Relaxed point defects in GeSi9 (I-4)

Each is one defect in a periodic cell, named by the atoms that it adds and removes. Nearby atoms may have rearranged, and its site needn't be the most stable one. Unless it was free, the lattice is the bulk crystal's, which may come from another functional.

One interstitial Si atom (Ge5Si46, charge +1, atomic moments summing to 0.2 μB), loosely relaxed in r2SCAN:
51
Lattice="0 8.6387 -5.4637 8.6387 0 -5.4637 -4.3193 -4.3193 -8.1955" pbc="T T T"
Si 1.734 3.455 -16.393
Si 5.194 6.051 -15.063
Si 3.434 2.564 -15.044
Si 0.023 4.315 -15.022
Si 2.608 0.863 -13.659
Si -0.837 2.612 -13.653
Ge 4.242 4.348 -13.679
Ge -4.299 4.311 -13.647
Si 2.586 -3.455 -12.269
Si 4.317 -0.017 -12.307
Si 0.888 1.745 -12.32
Si -2.535 3.456 -12.271
Si 6.014 3.458 -12.306
Si 2.54 5.208 -12.249
Si 3.466 -1.727 -10.931
Ge 0.025 0.007 -10.922
Si 5.165 1.691 -10.912
Si -3.396 1.803 -10.866
Si 1.72 3.448 -10.931
Si -1.705 5.177 -10.911
Si 6.928 5.193 -10.906
Si 3.468 6.902 -10.923
Si -3.411 -2.596 -9.578
Si 3.441 2.584 -9.59
Si 0.018 4.32 -9.557
Si 5.194 6.068 -9.573
Si 1.763 -0.9 -9.545
Si 6.856 0.782 -9.477
Si -1.727 0.856 -9.52
Si 0.864 -2.597 -8.199
Si -2.604 -0.872 -8.197
Si 2.683 0.824 -8.245
Si -0.84 2.595 -8.205
Si 7.795 2.582 -8.154
Ge 4.332 4.316 -8.194
Si 0.894 6.023 -8.189
Si 6.03 -0.955 -8.137
Si -0.89 -1.786 -6.871
Si 0.98 1.725 -6.891
Si 4.337 -0.018 -6.803
Si 6.065 3.44 -6.797
Si 2.603 5.215 -6.802
Si -0.823 6.867 -6.845
Ge 0.051 -0.075 -5.461
Si 5.208 1.714 -5.458
Si 1.788 3.474 -5.455
Si -0.813 2.53 -5.424
Si 3.475 2.56 -4.101
Si 1.805 -0.893 -4.04
Si 0.064 4.374 -4.032
Si 2.63 0.863 -2.723

One interstitial Si atom (Ge5Si46, charge -1, atomic moments summing to 0.3 μB), loosely relaxed in r2SCAN:
51
Lattice="0 8.6387 -5.4637 8.6387 0 -5.4637 -4.3193 -4.3193 -8.1955" pbc="T T T"
Si 1.647 3.497 -16.327
Si 3.452 2.6 -15.071
Si 5.232 6.084 -15.058
Si -0.055 4.357 -14.994
Si 2.668 0.872 -13.681
Si -0.818 2.6 -13.668
Ge 4.348 4.329 -13.67
Si 0.959 1.75 -12.359
Si 4.37 0.002 -12.313
Si -2.49 3.443 -12.261
Si 6.09 3.431 -12.283
Si 2.602 5.215 -12.281
Si 2.439 -3.345 -12.178
Si 5.206 1.722 -10.954
Si 1.759 3.46 -10.967
Si 3.495 -1.675 -10.922
Ge 0.05 0.032 -10.95
Si -3.427 1.74 -10.93
Si -1.683 5.216 -10.945
Si 6.923 5.206 -10.943
Si 3.48 6.955 -10.95
Ge 8.008 7.714 -10.033
Si -3.361 -2.463 -9.668
Si 6.916 0.904 -9.563
Si 3.471 2.58 -9.615
Si 0.038 4.31 -9.597
Si 5.201 6.106 -9.595
Si 1.785 -0.852 -9.538
Si -1.705 0.888 -9.544
Si 0.903 -2.581 -8.202
Si -2.533 -0.84 -8.194
Si 6.06 -0.816 -8.224
Si 2.62 0.897 -8.208
Si -0.836 2.621 -8.221
Si 7.796 2.635 -8.227
Ge 4.339 4.336 -8.226
Si 0.916 6.076 -8.232
Si -0.823 -1.731 -6.858
Si 0.898 1.785 -6.876
Si 6.117 3.486 -6.851
Si -0.875 6.868 -6.935
Si 4.347 0.034 -6.847
Si 2.597 5.214 -6.836
Si 1.091 8.262 -6.376
Ge 0.038 0.034 -5.48
Si 5.21 1.787 -5.521
Si 1.738 3.488 -5.492
Si 3.502 2.648 -4.199
Si 1.796 -0.816 -4.084
Si 0.026 4.353 -4.126
Si 2.671 0.973 -2.81

One interstitial Si atom (Ge10Si91, charge +2), relaxed in r2SCAN:
101
Lattice="-8.6387 -8.6387 -5.4637 -12.958 4.3193 -2.7318 8.6387 0 -10.9273" pbc="T T T"
Si -3.446 -6.928 -16.384
Si -6.911 -5.189 -16.396
Si -10.355 -3.456 -16.39
Ge -8.642 -0.014 -16.383
Si -5.185 -6.055 -15.059
Si -12.074 -2.54 -15.069
Si -1.746 -7.758 -14.992
Si -8.624 -4.297 -15.037
Si -3.442 -2.566 -15.045
Si -6.882 -0.871 -15.003
Si -9.504 -6.04 -13.707
Si -0.866 -6.029 -13.662
Ge -13.034 -4.273 -13.733
Ge -4.305 -4.322 -13.654
Si -7.768 -2.591 -13.662
Si 0.862 -2.601 -13.654
Si -11.239 -0.856 -13.659
Si -2.596 -0.87 -13.652
Si -6.042 0.854 -13.642
Ge -4.316 4.308 -13.639
Si -7.704 -6.923 -12.361
Si -11.285 -5.159 -12.332
Si -2.563 -5.195 -12.26
Si -14.73 -3.433 -12.252
Si -6.061 -3.418 -12.284
Si 2.567 -3.443 -12.275
Si -0.879 -1.757 -12.316
Si -9.504 -1.73 -12.334
Si -4.317 -0.007 -12.292
Si 4.302 0 -12.272
Si 0.875 1.75 -12.313
Si -7.766 1.752 -12.318
Si -2.559 3.438 -12.257
Si -3.462 -6.915 -10.925
Si -9.495 -6.041 -10.908
Si -15.559 -5.188 -10.925
Si -6.875 -5.158 -10.922
Si -1.715 -3.457 -10.922
Si -10.372 -3.411 -10.927
Si -13.822 -1.716 -10.925
Si -5.175 -1.721 -10.918
Si 3.453 -1.735 -10.926
Ge -8.638 0.007 -10.919
Ge 0.006 -0.008 -10.932
Si -3.454 1.713 -10.928
Si -6.92 3.454 -10.933
Si -13.853 -6.066 -9.564
Si -5.189 -6.078 -9.56
Si -0.001 -4.322 -9.56
Si -12.101 -2.56 -9.565
Si -3.442 -2.578 -9.587
Si -5.202 2.556 -9.602
Si -17.268 -4.325 -9.547
Si -8.601 -4.236 -9.492
Si -6.876 -0.851 -9.545
Si 1.743 -0.898 -9.544
Si -10.391 0.875 -9.531
Si -1.759 0.851 -9.55
Si -6.029 -7.782 -8.178
Ge -12.962 -4.322 -8.185
Ge -4.311 -4.317 -8.186
Si -16.409 -2.607 -8.186
Si 0.871 -2.612 -8.193
Si -11.232 -0.861 -8.188
Si -2.604 -0.875 -8.198
Si 2.672 0.825 -8.246
Si -6.039 0.878 -8.192
Si -9.494 2.587 -8.19
Si -9.492 -6.043 -8.137
Si -7.73 -2.515 -8.12
Si -18.149 -1.753 -6.854
Si -0.896 -1.791 -6.874
Si -7.738 -6.903 -6.824
Si -11.223 -5.185 -6.786
Si -2.568 -5.209 -6.797
Si -14.708 -3.436 -6.793
Si -6.045 -3.45 -6.777
Si -9.527 -1.732 -6.828
Si -12.956 -0.006 -6.823
Si -4.329 -0.022 -6.839
Si 4.335 -0.013 -6.812
Si -7.76 1.747 -6.846
Si -10.354 -3.451 -5.455
Si -1.719 -3.472 -5.452
Si -13.816 -1.722 -5.455
Ge 0.032 -0.089 -5.457
Si -3.497 1.704 -5.459
Si -6.916 -5.178 -5.447
Si -5.176 -1.722 -5.438
Ge -8.634 0.008 -5.444
Si -12.093 1.7 -5.443
Si -8.641 -4.313 -4.095
Si -3.445 -2.591 -4.119
Si -6.888 -0.88 -4.064
Si -10.386 0.874 -4.055
Si -13.821 2.552 -4.094
Si 1.784 -0.903 -4.032
Si -1.776 0.808 -4.017
Si -2.628 -0.943 -2.663
Si -6.042 0.854 -2.722
Si -9.499 2.597 -2.723
